Relaxed point defects in In2O3 (Ia-3)

Each is one defect in a periodic cell, named by the atoms that it adds and removes. Nearby atoms may have rearranged, and its site needn't be the most stable one. Unless it was free, the lattice is the bulk crystal's, which may come from another functional.

One interstitial H atom (HIn16O24), relaxed in r2SCAN with the lattice free:
41
Lattice="-5.1239 -5.095 5.0904 5.1186 -5.1 -5.1007 5.1233 -5.0897 5.0951" pbc="T T T"
In 2.893 -5.075 -2.529
O 6.121 -8.791 -1.344
O 4.148 -6.506 -1.331
O 1.435 -8.849 -1.01
O 3.694 -3.726 -0.965
In 7.683 -7.973 -0.007
In 2.553 -7.313 -0.005
In 0.002 -5.083 0.004
In 5.048 -5.089 0.076
O 3.716 -8.849 0.955
O 1.425 -3.73 0.978
O -0.989 -8.752 1.336
O 0.976 -6.505 1.338
O 6.471 -9.212 1.432
O -1.34 -4.105 1.444
O 1.359 -11.126 1.459
O 3.745 -6.094 1.455
In 5.124 -7.642 2.211
In 0.014 -2.55 2.238
In 3.049 -10.223 2.504
In 2.216 -5.098 2.55
H 0.782 -9.991 2.747
In 5.143 -12.748 2.878
In -0.086 -7.556 2.854
O 1.173 -9.387 3.419
O 6.471 -11.155 3.667
O -1.372 -6.031 3.684
O 3.776 -4.112 3.654
O 4.05 -8.74 3.76
O 6.1 -6.526 3.759
O 3.71 -11.531 4.115
O 1.422 -6.526 4.104
In -2.574 -7.292 5.097
In 0.029 -5.099 5.091
In 2.621 -7.907 5.169
O 1.417 -11.522 6.057
O 3.729 -6.392 6.105
O 1.012 -8.75 6.364
O -0.947 -6.553 6.415
In 2.217 -10.189 7.623
In 0.002 -10.169 10.166

One In vacancy (In31O48, net moment 1 μB), relaxed in r2SCAN:
79
Lattice="0 0 -10.1577 0 10.1577 0 10.1577 0 0" pbc="T T T"
In 5.087 5.085 -10.144
In 7.605 7.294 -10.127
In 5.023 10.141 -10.092
O 3.759 1.462 -9.368
O 6.473 3.735 -9.187
O 8.86 8.819 -9.155
O 1.377 6.589 -9.131
O 9.15 1.466 -8.873
O 0.956 3.735 -8.854
O 4.083 8.626 -8.913
O 3.707 4.161 -8.752
O 6.044 6.524 -8.794
O 6.44 0.958 -8.726
O 8.788 6.028 -8.729
O 1.119 9.711 -8.106
In 4.982 2.476 -7.961
In 10.07 7.528 -7.854
In 7.957 0 -7.618
In 2.199 5.079 -7.618
In 7.204 5.079 -7.618
In 10.07 2.63 -7.383
In 4.982 7.682 -7.275
O 1.119 0.447 -7.13
O 8.788 4.13 -6.507
O 3.707 5.997 -6.485
O 6.44 9.2 -6.51
O 6.044 3.634 -6.443
O 0.956 6.423 -6.383
O 9.15 8.692 -6.363
O 4.083 1.532 -6.324
O 8.86 1.338 -6.081
O 1.377 3.569 -6.105
O 6.473 6.423 -6.049
O 3.759 8.696 -5.869
In 5.023 0.017 -5.144
In 7.605 2.864 -5.11
In 10.154 5.041 -5.054
In 5.087 5.073 -5.093
In 2.636 2.234 -5.048
In 2.572 7.257 -5.038
In 7.554 7.937 -5.047
In 10.107 10.079 -5.02
O 6.521 1.327 -4.153
O 3.664 3.773 -4.098
O 8.734 6.406 -4.091
O 1.398 8.797 -4.037
O 1 1.404 -3.883
O 9.188 3.629 -3.758
O 6.439 4.098 -3.67
O 4.144 6.469 -3.707
O 6.055 8.752 -3.72
O 3.757 0.998 -3.6
O 1.342 6.036 -3.644
O 8.808 9.156 -3.598
In 5.109 2.543 -2.878
In 0.004 7.606 -2.84
In 2.233 0 -2.539
In 7.235 0 -2.539
In 2.913 5.079 -2.539
In 7.948 5.079 -2.539
In 0.004 2.552 -2.238
In 5.109 7.615 -2.201
O 8.808 1.002 -1.481
O 3.757 9.16 -1.479
O 6.055 1.406 -1.359
O 4.144 3.689 -1.372
O 1.342 4.122 -1.435
O 6.439 6.06 -1.409
O 9.188 6.529 -1.321
O 1 8.754 -1.196
O 1.398 1.361 -1.041
O 8.734 3.752 -0.988
O 3.664 6.385 -0.981
O 6.521 8.831 -0.926
In 10.107 0.079 -0.059
In 7.554 2.221 -0.032
In 2.572 2.901 -0.041
In 10.154 5.117 -0.024
In 2.636 7.924 -0.03
